Relaxed structures: I41md NbP(001) on P63/mmc Ru(0001)

3 cells of NbP(001) on 5 of Ru(0001), with [1-10] along [1-100]; the film is strained by −0.9% and −4.6% in the plane and +2.6% along its normal. The learned potential PET-MAD placed the film on the substrate, for up to three pairs of terminations. DFT then relaxed up to 6 Å on each side of the interface, with the rest of the substrate held and the rest of the film rigid, and the same atoms of each slab alone.

The interface (15 Nb, 15 P and 30 Ru atoms), relaxed in r2SCAN+rVV10:
60
Lattice="0 4.6751 0 -6.7479 -2.3375 0 0 0 40.32" pbc="T T F"
Ru -6.747 -0.78 7.428
Ru -4.048 -0.78 7.428
Ru -5.397 1.557 7.428
Ru -2.698 1.557 7.428
Ru -1.349 3.895 7.428
Ru -5.398 -1.558 9.48
Ru -4.049 0.779 9.48
Ru -1.349 0.779 9.48
Ru -2.699 3.117 9.48
Ru 0 3.117 9.48
Ru -4.049 -0.78 11.632
Ru -5.399 1.557 11.632
Ru -2.7 1.557 11.632
Ru -0.001 1.557 11.632
Ru -1.35 3.895 11.632
Ru -5.388 -1.562 13.784
Ru -4.039 0.773 13.779
Ru -1.363 0.776 13.778
Ru -2.701 3.111 13.789
Ru -0.008 3.113 13.781
Ru -4.041 -0.792 15.899
Ru -5.394 1.542 15.866
Ru 0 1.54 15.864
Ru -2.699 1.567 15.918
Ru -1.355 3.881 15.889
Ru -5.459 -1.6 17.981
Ru -6.707 0.749 17.964
Ru -4.067 0.777 17.996
Ru -1.33 0.769 17.985
Ru -2.695 3.099 18.047
Nb -4.91 -0.491 20.274
Nb -2.66 1.773 20.293
Nb -0.43 4.188 20.282
P -2.671 -0.556 21.309
P -4.92 1.844 21.297
P -0.408 1.846 21.306
Nb -6.042 -1.68 23.245
Nb -3.796 0.649 23.243
Nb -1.549 2.984 23.25
P -1.546 0.648 24.257
P -6.043 0.655 24.257
P -3.797 2.986 24.258
Nb -2.671 -0.519 26.188
Nb -4.92 1.819 26.188
Nb -0.421 1.819 26.188
P -4.92 -0.518 27.186
P -2.67 1.82 27.186
P -0.421 4.157 27.186
Nb -6.045 0.65 29.092
Nb -1.546 0.65 29.092
Nb -3.795 2.987 29.092
P -6.045 -1.688 30.109
P -3.795 0.65 30.109
P -1.546 2.988 30.109
Nb -4.919 -0.515 32.052
Nb -2.67 1.823 32.052
Nb -0.42 4.16 32.052
P -2.672 -0.514 33.022
P -4.921 1.823 33.022
P -0.422 1.823 33.022

The strained slab of I41md NbP(001) alone (15 Nb and 15 P atoms), relaxed in r2SCAN+rVV10:
30
Lattice="0 4.6751 0 -6.7479 -2.3375 0 0 0 25.6" pbc="T T F"
Nb -4.912 -0.55 6.469
Nb -2.663 1.787 6.469
Nb -0.414 4.125 6.469
P -2.663 -0.55 7.368
P -4.912 1.787 7.368
P -0.413 1.787 7.368
Nb -6.036 -1.719 9.285
Nb -3.787 0.619 9.285
Nb -1.538 2.956 9.285
P -6.036 0.619 10.303
P -1.538 0.619 10.303
P -3.787 2.956 10.303
Nb -2.662 -0.55 12.222
Nb -4.912 1.788 12.222
Nb -0.413 1.788 12.222
P -4.912 -0.549 13.22
P -2.662 1.789 13.22
P -0.413 4.126 13.22
Nb -6.037 0.619 15.126
Nb -1.538 0.619 15.126
Nb -3.787 2.956 15.126
P -6.037 -1.718 16.142
P -3.787 0.619 16.142
P -1.538 2.957 16.142
Nb -4.911 -0.546 18.086
Nb -2.661 1.792 18.086
Nb -0.412 4.129 18.086
P -2.664 -0.545 19.055
P -4.913 1.792 19.055
P -0.414 1.792 19.055
